Relaxed structures from a DFT study of CO adsorbed on Mo(321)

They can include metastable forms and reference structures, such as a clean host or a free molecule. Learned potentials proposed many of the starting structures, and made any amorphous part.

A slab (CMo66O), relaxed in rev-vdW-DF2 with the first 30 atoms held:
68
Lattice="9.9571 0 0 -1.9914 11.1768 0 0 0 25" pbc="T T F"
Mo 0 0 6
Mo 7.966 1.863 6
Mo 5.974 3.726 6
Mo 3.983 5.588 6
Mo 1.991 7.451 6
Mo 0 9.314 6
Mo 2.987 0.532 6.841
Mo 0.996 2.395 6.841
Mo 8.961 4.258 6.841
Mo 6.97 6.121 6.841
Mo 4.978 7.983 6.841
Mo 2.987 9.846 6.841
Mo 5.974 1.065 7.683
Mo 3.983 2.927 7.683
Mo 1.991 4.79 7.683
Mo 0 6.653 7.683
Mo 7.966 8.516 7.683
Mo 5.974 10.379 7.683
Mo 8.961 1.597 8.525
Mo 6.97 3.46 8.525
Mo 4.978 5.322 8.525
Mo 2.987 7.185 8.525
Mo 0.996 9.048 8.525
Mo -0.996 10.911 8.525
Mo 3.983 0.266 9.366
Mo 1.991 2.129 9.366
Mo 0 3.992 9.366
Mo 7.966 5.854 9.366
Mo 5.974 7.717 9.366
Mo 3.983 9.58 9.366
Mo 6.992 0.783 10.218
Mo 5.001 2.648 10.217
Mo 3.008 4.509 10.209
Mo 1.012 6.379 10.204
Mo -0.975 8.236 10.221
Mo 6.989 10.11 10.216
Mo 0.04 1.304 11.073
Mo 8.012 3.163 11.069
Mo 6.017 5.043 11.079
Mo 4.016 6.888 11.065
Mo 2.031 8.759 11.071
Mo 0.035 10.619 11.071
Mo 3.013 1.825 11.913
Mo 1.04 3.7 11.906
Mo -0.976 5.571 11.903
Mo 7.019 7.447 11.888
Mo 5.015 9.274 11.92
Mo 3.025 11.148 11.913
Mo 4.023 4.212 12.747
Mo 1.974 6.115 12.711
Mo 7.994 0.512 12.77
Mo 6.012 2.377 12.777
Mo 0.019 7.981 12.774
Mo 7.99 9.844 12.777
Mo 0.966 1.084 13.492
Mo 8.987 2.932 13.491
Mo 6.962 4.8 13.471
Mo 2.944 8.563 13.518
Mo 0.966 10.382 13.488
Mo 4.877 6.604 13.58
Mo 3.941 1.564 14.22
Mo -0.07 5.319 14.213
Mo 7.903 7.17 14.209
Mo 5.938 9.013 14.227
Mo 3.961 10.877 14.231
Mo 2.095 3.556 14.304
C 3.39 5.571 14.556
O 2.761 5.108 15.585

A slab (CMo66O), relaxed in rev-vdW-DF2 with the first 30 atoms held:
68
Lattice="9.9571 0 0 -1.9914 11.1768 0 0 0 25" pbc="T T F"
Mo 0 0 6
Mo 7.966 1.863 6
Mo 5.974 3.726 6
Mo 3.983 5.588 6
Mo 1.991 7.451 6
Mo 0 9.314 6
Mo 2.987 0.532 6.841
Mo 0.996 2.395 6.841
Mo 8.961 4.258 6.841
Mo 6.97 6.121 6.841
Mo 4.978 7.983 6.841
Mo 2.987 9.846 6.841
Mo 5.974 1.065 7.683
Mo 3.983 2.927 7.683
Mo 1.991 4.79 7.683
Mo 0 6.653 7.683
Mo 7.966 8.516 7.683
Mo 5.974 10.379 7.683
Mo 8.961 1.597 8.525
Mo 6.97 3.46 8.525
Mo 4.978 5.322 8.525
Mo 2.987 7.185 8.525
Mo 0.996 9.048 8.525
Mo -0.996 10.911 8.525
Mo 3.983 0.266 9.366
Mo 1.991 2.129 9.366
Mo 0 3.992 9.366
Mo 7.966 5.854 9.366
Mo 5.974 7.717 9.366
Mo 3.983 9.58 9.366
Mo 6.991 0.79 10.209
Mo 5.001 2.657 10.215
Mo 3.007 4.519 10.219
Mo 1.01 6.378 10.215
Mo -0.971 8.245 10.215
Mo 6.991 10.097 10.217
Mo 4.001 6.895 11.009
Mo 0.04 1.302 11.069
Mo 8.006 3.174 11.069
Mo 6.008 5.038 11.077
Mo 2.036 8.76 11.081
Mo 0.046 10.619 11.069
Mo 3.026 1.841 11.898
Mo 1.031 3.702 11.912
Mo -0.958 5.577 11.911
Mo 7.007 7.445 11.912
Mo 5.006 9.286 11.913
Mo 3.033 11.164 11.903
Mo 7.995 0.509 12.758
Mo 5.997 2.382 12.773
Mo 4.002 4.239 12.759
Mo 2.023 6.109 12.76
Mo 0.048 7.965 12.774
Mo 7.994 9.825 12.79
Mo 0.964 1.066 13.484
Mo 8.931 2.955 13.487
Mo 6.972 4.771 13.487
Mo 4.979 6.678 13.532
Mo 2.987 8.556 13.474
Mo 0.971 10.422 13.49
Mo 3.956 1.572 14.218
Mo 1.979 3.423 14.213
Mo -0.031 5.32 14.232
Mo 4.014 10.905 14.241
Mo 7.959 7.139 14.26
Mo 5.998 9.232 14.355
C 5.848 7.134 15.227
O 6.625 7.809 16.002

A slab (CMo66O), relaxed in rev-vdW-DF2 with the first 30 atoms held:
68
Lattice="9.9571 0 0 -1.9914 11.1768 0 0 0 25" pbc="T T F"
Mo 0 0 6
Mo 7.966 1.863 6
Mo 5.974 3.726 6
Mo 3.983 5.588 6
Mo 1.991 7.451 6
Mo 0 9.314 6
Mo 2.987 0.532 6.841
Mo 0.996 2.395 6.841
Mo 8.961 4.258 6.841
Mo 6.97 6.121 6.841
Mo 4.978 7.983 6.841
Mo 2.987 9.846 6.841
Mo 5.974 1.065 7.683
Mo 3.983 2.927 7.683
Mo 1.991 4.79 7.683
Mo 0 6.653 7.683
Mo 7.966 8.516 7.683
Mo 5.974 10.379 7.683
Mo 8.961 1.597 8.525
Mo 6.97 3.46 8.525
Mo 4.978 5.322 8.525
Mo 2.987 7.185 8.525
Mo 0.996 9.048 8.525
Mo -0.996 10.911 8.525
Mo 3.983 0.266 9.366
Mo 1.991 2.129 9.366
Mo 0 3.992 9.366
Mo 7.966 5.854 9.366
Mo 5.974 7.717 9.366
Mo 3.983 9.58 9.366
Mo 6.989 0.796 10.216
Mo 5.001 2.646 10.218
Mo 3.009 4.511 10.216
Mo 1.017 6.372 10.209
Mo -0.98 8.242 10.205
Mo 6.99 10.098 10.221
Mo 0.035 1.305 11.071
Mo 8.006 3.167 11.073
Mo 6.021 5.026 11.069
Mo 4.025 6.906 11.079
Mo 2.024 8.752 11.065
Mo 0.039 10.622 11.07
Mo 3.025 1.835 11.913
Mo 1.022 3.688 11.913
Mo -0.951 5.562 11.906
Mo 6.989 7.434 11.903
Mo 5.028 9.31 11.889
Mo 3.024 11.137 11.92
Mo 2.031 6.075 12.748
Mo -0.018 7.978 12.71
Mo 7.989 0.529 12.777
Mo 6.002 2.375 12.77
Mo 4.021 4.239 12.777
Mo 7.984 9.844 12.774
Mo 0.966 1.068 13.487
Mo 8.93 2.947 13.492
Mo 6.995 4.795 13.492
Mo 4.97 6.663 13.47
Mo 0.952 10.426 13.517
Mo 2.885 8.466 13.58
Mo 3.961 1.563 14.231
Mo 1.948 3.427 14.221
Mo 7.896 7.181 14.213
Mo 5.911 9.033 14.209
Mo 3.946 10.877 14.227
Mo 0.104 5.419 14.304
C 1.4 7.432 14.558
O 0.769 6.972 15.586

A slab (CMo66O), relaxed in rev-vdW-DF2 with the first 30 atoms held:
68
Lattice="9.9571 0 0 -1.9914 11.1768 0 0 0 25" pbc="T T F"
Mo 0 0 6
Mo 7.966 1.863 6
Mo 5.974 3.726 6
Mo 3.983 5.588 6
Mo 1.991 7.451 6
Mo 0 9.314 6
Mo 2.987 0.532 6.841
Mo 0.996 2.395 6.841
Mo 8.961 4.258 6.841
Mo 6.97 6.121 6.841
Mo 4.978 7.983 6.841
Mo 2.987 9.846 6.841
Mo 5.974 1.065 7.683
Mo 3.983 2.927 7.683
Mo 1.991 4.79 7.683
Mo 0 6.653 7.683
Mo 7.966 8.516 7.683
Mo 5.974 10.379 7.683
Mo 8.961 1.597 8.525
Mo 6.97 3.46 8.525
Mo 4.978 5.322 8.525
Mo 2.987 7.185 8.525
Mo 0.996 9.048 8.525
Mo -0.996 10.911 8.525
Mo 3.983 0.266 9.366
Mo 1.991 2.129 9.366
Mo 0 3.992 9.366
Mo 7.966 5.854 9.366
Mo 5.974 7.717 9.366
Mo 3.983 9.58 9.366
Mo 6.994 0.799 10.214
Mo 5.005 2.658 10.217
Mo 3.01 4.52 10.221
Mo 1.012 6.375 10.222
Mo -0.976 8.24 10.22
Mo 6.992 10.116 10.205
Mo 0.045 1.308 11.065
Mo 8.012 3.174 11.07
Mo 6.016 5.028 11.075
Mo 4.017 6.89 11.068
Mo 2.028 8.748 11.072
Mo 0.037 10.613 11.066
Mo 3.031 1.84 11.896
Mo 1.04 3.715 11.913
Mo -0.976 5.59 11.919
Mo 6.969 7.464 11.857
Mo 5.011 9.306 11.897
Mo 3.022 11.156 11.897
Mo 7.991 0.519 12.761
Mo 6.01 2.385 12.775
Mo 4.016 4.235 12.776
Mo 2.024 6.091 12.786
Mo 0.026 7.949 12.777
Mo 7.984 9.815 12.762
Mo 0.972 1.082 13.476
Mo 8.957 2.94 13.471
Mo 6.967 4.813 13.476
Mo 4.97 6.705 13.459
Mo 2.95 8.539 13.479
Mo 0.958 10.386 13.474
Mo 3.961 1.565 14.218
Mo 2.023 3.386 14.247
Mo 5.944 9.059 14.246
Mo 3.961 10.883 14.209
Mo 0.009 5.226 14.286
Mo 7.896 7.246 14.3
C 8.482 5.99 15.741
O -0.812 5.282 16.477

A slab (CMo66O), relaxed in rev-vdW-DF2 with the first 30 atoms held:
68
Lattice="9.9571 0 0 -1.9914 11.1768 0 0 0 25" pbc="T T F"
Mo 0 0 6
Mo 7.966 1.863 6
Mo 5.974 3.726 6
Mo 3.983 5.588 6
Mo 1.991 7.451 6
Mo 0 9.314 6
Mo 2.987 0.532 6.841
Mo 0.996 2.395 6.841
Mo 8.961 4.258 6.841
Mo 6.97 6.121 6.841
Mo 4.978 7.983 6.841
Mo 2.987 9.846 6.841
Mo 5.974 1.065 7.683
Mo 3.983 2.927 7.683
Mo 1.991 4.79 7.683
Mo 0 6.653 7.683
Mo 7.966 8.516 7.683
Mo 5.974 10.379 7.683
Mo 8.961 1.597 8.525
Mo 6.97 3.46 8.525
Mo 4.978 5.322 8.525
Mo 2.987 7.185 8.525
Mo 0.996 9.048 8.525
Mo -0.996 10.911 8.525
Mo 3.983 0.266 9.366
Mo 1.991 2.129 9.366
Mo 0 3.992 9.366
Mo 7.966 5.854 9.366
Mo 5.974 7.717 9.366
Mo 3.983 9.58 9.366
Mo 6.99 0.789 10.219
Mo 5 2.659 10.21
Mo 3.012 4.521 10.216
Mo 1.023 6.382 10.216
Mo -0.974 8.241 10.22
Mo 6.987 10.098 10.219
Mo 0.039 1.297 11.074
Mo 8.002 3.16 11.066
Mo 6.019 5.032 11.067
Mo 4.032 6.896 11.069
Mo 2.035 8.757 11.071
Mo 0.034 10.615 11.068
Mo 4.981 0.001 11.854
Mo 3.018 1.85 11.904
Mo 1.03 3.703 11.9
Mo -0.951 5.562 11.896
Mo 7.017 7.43 11.917
Mo 5.003 9.306 11.922
Mo 7.984 0.498 12.768
Mo 5.989 2.363 12.763
Mo 4.011 4.246 12.766
Mo 2.025 6.108 12.77
Mo 0.036 7.963 12.771
Mo 7.994 9.814 12.791
Mo 0.957 1.084 13.477
Mo 8.922 2.94 13.476
Mo 6.945 4.802 13.478
Mo 4.969 6.665 13.489
Mo 2.987 8.547 13.464
Mo 0.979 10.417 13.461
Mo 3.941 1.609 14.237
Mo 1.973 3.43 14.217
Mo -0.013 5.284 14.213
Mo 7.99 7.124 14.25
Mo 5.997 8.966 14.324
Mo 3.956 10.926 14.26
C 5.169 9.979 15.85
O 4.488 10.712 16.536
